Relaxed surfaces of ZnCuGaS3 (I-42d)

Miller indices refer to the conventional cell with roughly a = 5.4 Å, c = 31.9 Å. A slab's termination, or an adsorbate's site, needn't be the most stable one. Unless it was free, the lattice is the bulk crystal's, which may come from another functional.

A (110) slab (12 Cu, 12 Ga, 36 S and 12 Zn atoms), relaxed in r2SCAN:
72
Lattice="7.5566 0 0 -3.7783 15.8865 0 0 0 23.609" pbc="T T F"
S 5.675 1.327 6.742
S -1.851 11.92 6.774
S 1.888 6.575 6.938
S 5.697 6.54 6.963
S 1.881 1.346 7.085
S 1.898 11.976 7.089
Zn 3.881 0.315 7.52
Zn 7.446 0.29 7.557
Ga 0.029 5.566 7.564
Cu 3.776 5.578 7.561
Cu -0.054 10.952 7.591
Ga 3.891 11.04 7.576
Cu 5.642 2.389 8.766
Zn 1.922 7.886 8.848
Zn 5.667 7.879 8.845
Cu -1.928 12.996 8.784
Ga 1.903 2.613 8.963
S -0.057 3.824 8.983
S 3.827 3.854 8.988
S 0.011 9.234 9.023
S 3.802 9.261 8.954
Ga 1.823 13.212 8.996
S 3.777 14.433 9.035
S -0.08 14.468 8.991
S 5.673 1.277 10.829
Cu -0.011 5.237 10.8
S 1.912 6.513 10.795
S 5.65 6.541 10.799
S -1.88 11.865 10.834
S 1.867 1.317 10.876
Ga 3.793 5.197 10.861
Ga 0.009 10.547 10.908
Cu 3.767 10.578 10.85
S 1.884 11.89 10.897
Zn -0.029 15.824 10.917
Zn 3.786 15.801 10.934
Ga 5.676 2.603 12.701
S -0.006 3.947 12.712
Zn 1.897 7.857 12.675
Zn 5.639 7.88 12.692
S 3.756 9.261 12.733
Ga -1.874 13.14 12.748
Cu 1.878 2.635 12.759
S 3.788 3.922 12.775
S 0.005 9.22 12.78
Cu 1.878 13.18 12.809
S -0.018 14.484 12.81
S 3.801 14.456 12.814
S 5.678 1.291 14.586
Ga -0.066 5.269 14.613
S 1.888 6.49 14.574
S 5.588 6.525 14.618
Ga 3.792 10.556 14.645
S -1.841 11.797 14.621
S 1.832 11.767 14.625
S 1.913 1.318 14.655
Cu 3.739 5.052 14.825
Cu -0.025 10.332 14.843
Zn -3.746 15.829 14.761
Zn -0.001 15.822 14.764
Cu 5.614 3.008 16.018
Ga 2.002 3.096 16.033
Cu -1.892 13.522 16.048
Ga 1.918 13.51 16.045
Zn 1.779 8.233 16.052
Zn -1.786 8.258 16.089
S 0.009 4.033 16.52
S 3.77 9.289 16.524
S 0.029 14.483 16.646
S 3.777 14.518 16.671
S 3.816 3.977 16.835
S 0.007 9.27 16.867

A (105) slab (12 Cu, 12 Ga, 36 S and 12 Zn atoms), relaxed in r2SCAN with the first 26 atoms held:
72
Lattice="5.3433 0 0 -2.6717 20.7563 0 0 0 26.2068" pbc="T T F"
S 4.011 8.545 10.957
Cu 2.672 6.69 11.16
S 3.993 4.821 11.334
Cu 2.672 2.952 11.508
S 4.011 1.096 11.71
Zn 0 19.958 11.845
S 1.322 18.053 11.992
Ga 0 16.19 12.167
S 1.336 14.33 12.367
Cu 0 12.471 12.53
S 1.349 10.621 12.724
Zn 0 8.72 12.867
S 1.333 6.809 13.023
Ga 0 4.952 13.189
S 1.35 3.101 13.379
Ga 0 1.251 13.568
S -1.339 20.15 13.734
Zn 2.672 18.239 13.89
S -1.322 16.338 14.033
Cu 2.672 14.489 14.227
S -1.336 12.629 14.39
Ga 2.672 10.769 14.59
S 3.994 8.906 14.765
Zn 2.672 7.001 14.912
S 4.011 5.107 15.047
Cu 2.672 3.251 15.249
S 4.259 8.184 7
S 4.088 4.518 7.54
Cu 2.717 9.416 7.736
S 4.041 0.721 7.851
Cu 3.04 6.507 7.868
S 1.385 17.755 7.972
Zn 3.002 2.707 8.251
S 1.49 14.094 8.513
Ga 0.388 19.585 8.534
Cu 0.403 16.021 8.909
Ga -0.108 8.351 9.007
S 1.22 10.284 8.97
Zn 0.281 12.376 9.224
S 1.339 6.566 9.298
Ga -0.04 4.739 9.414
S 1.283 2.847 9.688
Zn 0.019 0.923 9.779
Cu 2.48 17.899 9.975
S -1.355 19.736 9.953
S -1.349 16.121 10.301
Ga 2.645 14.266 10.444
S -1.41 12.358 10.709
Zn 2.661 10.392 10.821
S 4.017 1.377 15.43
Cu -0.083 20.342 15.664
S 1.297 18.452 15.771
S 1.273 14.602 16.036
Zn 0.004 16.512 15.962
Ga -0.033 12.691 16.319
S 1.325 10.855 16.462
S 1.315 7.233 16.802
Cu -0.183 9.069 16.781
Zn 0.03 5.273 16.989
S 1.297 3.358 17.071
Ga -2.323 18.608 17.176
Ga -0.066 1.49 17.409
Zn 3.005 14.721 17.472
S -1.257 20.459 17.627
Cu 3.078 10.995 17.855
S -1.324 16.748 17.887
Ga 3.064 7.395 18.214
S -1.205 12.947 18.222
Zn 3.027 3.481 18.533
S 4.046 9.242 18.771
S 4.037 5.504 18.896
S 4.043 1.648 19.208

A (106) slab (24 Cu, 24 Ga, 72 S and 24 Zn atoms), relaxed in r2SCAN:
144
Lattice="5.3433 0 0 0 45.1372 0 0 0 23.6177" pbc="T T F"
S 1.299 9.132 6.707
S 1.277 12.88 6.902
S 1.351 16.698 6.946
S 1.351 24.343 6.863
S 1.273 28.123 6.912
S 1.33 39.311 6.944
S 1.298 42.933 6.892
S 1.423 5.373 7
S 1.292 20.502 6.959
S 1.369 35.576 6.957
S 1.35 1.564 7.06
S 1.357 31.805 7.17
Ga 0.33 10.927 7.438
Cu 0.367 7.298 7.5
Zn 0.258 14.848 7.51
Cu 0.316 18.612 7.508
Cu 0.356 22.458 7.458
Zn 0.289 26.166 7.514
Zn 0.314 3.529 7.631
Cu 0.339 33.742 7.647
Zn 0.277 37.371 7.624
Ga 0.315 29.905 7.731
Ga 0.352 41.073 7.741
Ga 0.54 44.787 7.92
Cu 2.447 9.142 8.681
Zn 2.643 12.952 8.795
Ga 2.563 16.823 8.836
Ga 2.554 20.515 8.777
Zn 2.55 24.25 8.79
Ga 2.608 5.481 8.904
S 3.947 7.339 8.897
S 3.919 10.978 8.864
S 3.935 18.621 8.911
S 3.943 22.356 8.878
Cu 2.482 28.038 8.874
Zn 2.524 35.546 8.915
Cu 2.413 43.112 8.933
Zn 2.673 1.668 8.993
S 3.881 14.873 8.956
S 3.915 26.205 9.018
Cu 2.461 39.351 8.958
S 3.937 3.58 9.094
S 3.875 29.891 9.082
Ga 2.653 31.86 9.053
S 3.962 33.713 9.064
S 3.901 37.505 9.126
S 3.918 41.213 9.111
S 3.954 44.851 9.091
S 1.247 9.154 10.685
S 1.246 12.941 10.727
S 1.299 20.461 10.749
S 1.316 5.429 10.84
Ga 5.279 7.27 10.774
Zn 5.243 11.057 10.798
Cu 5.261 14.842 10.791
S 1.246 16.698 10.756
Cu 5.281 18.614 10.767
Zn 5.293 22.367 10.767
S 1.27 24.285 10.832
S 1.249 28.006 10.844
S 1.323 1.669 10.937
Cu 0 3.547 10.919
Ga 5.244 26.125 10.895
Cu 5.281 29.896 10.908
S 1.306 31.76 10.914
S 1.261 39.311 10.94
S 1.236 42.996 10.922
Zn 5.306 33.672 10.993
S 1.299 35.61 10.954
Ga 5.236 37.395 11.006
Ga 5.223 41.116 11.04
Zn 5.26 44.931 11.068
Zn 2.588 9.187 12.55
Ga 2.552 13.002 12.577
Ga 2.564 16.723 12.611
Zn 2.635 20.446 12.625
Cu 2.672 5.434 12.699
S 3.994 7.312 12.681
S 3.908 11.122 12.696
S 3.933 14.807 12.678
S 3.971 18.508 12.664
S 3.978 22.358 12.703
Cu 2.609 24.222 12.709
Ga 2.572 27.993 12.723
Ga 2.607 1.711 12.844
S 3.988 3.552 12.777
S 3.92 26.112 12.774
S 3.942 29.833 12.785
Cu 2.59 39.276 12.826
Zn 2.571 43.061 12.82
Zn 2.621 31.751 12.85
S 3.97 33.657 12.869
Cu 2.61 35.504 12.851
S 3.918 37.42 12.862
S 3.918 41.177 12.89
S 3.919 44.964 12.933
S 1.266 5.401 14.523
S 1.283 9.267 14.527
S 1.246 12.905 14.507
S 1.229 16.613 14.492
S 1.204 24.227 14.535
Zn 0.001 7.313 14.624
S 1.29 20.406 14.554
Ga 5.324 22.258 14.565
S 1.243 27.913 14.599
S 1.276 1.642 14.721
Ga 5.28 3.499 14.713
Cu 5.085 11.006 14.685
Cu 5.133 14.767 14.66
Zn 5.196 18.572 14.702
Cu 5.153 26.08 14.743
S 1.271 31.762 14.739
S 1.264 35.497 14.706
S 1.209 39.245 14.662
Zn 5.222 29.868 14.828
Ga 5.225 33.603 14.841
Ga 5.235 37.295 14.781
Zn 5.315 41.167 14.822
S 1.247 43.14 14.754
Cu 5.119 44.976 14.937
Ga 3.212 9.331 15.698
Ga 3.024 13.045 15.877
Ga 2.986 24.213 15.887
Zn 2.985 5.452 15.987
Zn 2.949 16.747 15.994
Cu 3.011 20.376 15.971
Cu 3.039 1.683 16.117
Zn 2.961 27.952 16.104
Cu 2.988 35.506 16.109
Zn 2.93 39.27 16.108
Cu 3.028 31.66 16.16
Ga 3.002 43.191 16.18
S 4.029 22.313 16.448
S 4.094 3.608 16.618
S 4.022 7.417 16.557
S 3.97 11.185 16.725
S 4.001 14.807 16.673
S 4.041 18.542 16.66
S 3.944 25.995 16.706
S 3.964 33.616 16.659
S 4.023 37.42 16.671
S 3.949 41.238 16.716
S 4.023 29.775 16.754
S 3.971 44.986 16.911

A (107) slab (12 Cu, 12 Ga, 36 S and 12 Zn atoms), relaxed in r2SCAN with the first 28 atoms held:
72
Lattice="5.3433 0 0 -2.6717 24.5384 0 0 0 24.3961" pbc="T T F"
S -1.339 13.266 10.262
Ga 2.672 15.125 10.407
S -1.321 16.981 10.529
Ga 2.672 18.837 10.651
S -1.339 20.696 10.796
Zn 2.672 22.606 10.962
S -1.322 24.505 11.138
Cu 0 1.822 11.254
S 1.336 3.683 11.403
Ga 0 5.55 11.516
S 1.322 7.416 11.655
Zn 0 9.319 11.827
S 1.339 11.21 12.009
Cu 0 13.073 12.119
S 1.321 14.945 12.259
Cu 0 16.816 12.399
S 1.339 18.68 12.509
Zn 0 20.57 12.691
S 1.322 22.473 12.863
Ga 0 24.34 13.002
S 4.007 1.668 13.115
Cu 2.672 3.529 13.264
S 4.021 5.385 13.38
Zn 2.672 7.283 13.556
S 4.004 9.194 13.722
Ga 2.672 11.052 13.867
S -1.321 12.909 13.989
Ga 2.672 14.765 14.111
S -1.355 20.946 6.961
S 1.343 0.213 7.273
S 1.455 4.006 7.578
S 1.381 7.742 7.647
Ga -2.268 22.737 7.635
Zn 0.329 2.112 8.014
S 1.404 11.435 8.123
Cu 0.393 5.864 8.255
Ga 0.398 9.463 8.506
S 1.464 15.247 8.494
Zn 0.383 13.329 8.82
S 1.364 19.047 8.833
Cu -0.093 20.786 8.808
Cu 0.426 17.12 9.137
S 1.325 22.707 9.072
Zn 2.682 0.082 9.184
S 3.941 2.005 9.455
Ga 2.638 3.92 9.489
Cu 2.484 7.58 9.644
S 3.991 5.774 9.653
S 3.992 9.402 9.922
Zn 2.694 11.35 10.091
S -1.369 16.662 14.214
Zn 2.673 18.572 14.435
S -1.354 20.501 14.602
Cu 2.492 22.315 14.874
S -1.356 24.128 14.861
Ga -0.023 1.459 15.039
S 1.313 3.346 15.073
Zn 0.076 5.274 15.35
Cu 0.435 12.73 15.371
S 1.462 7.15 15.521
Cu 0.055 8.921 15.495
S 1.381 10.788 15.7
Zn 0.357 16.553 15.656
S 1.444 14.633 16.007
Ga 0.39 20.436 16.022
Cu 0.39 24.054 16.261
S 1.377 18.449 16.392
Zn 3.063 3.335 16.533
Ga 3.616 7.479 16.641
S 4.125 1.373 16.937
S 1.375 22.167 16.865
S 4.095 5.222 17.228
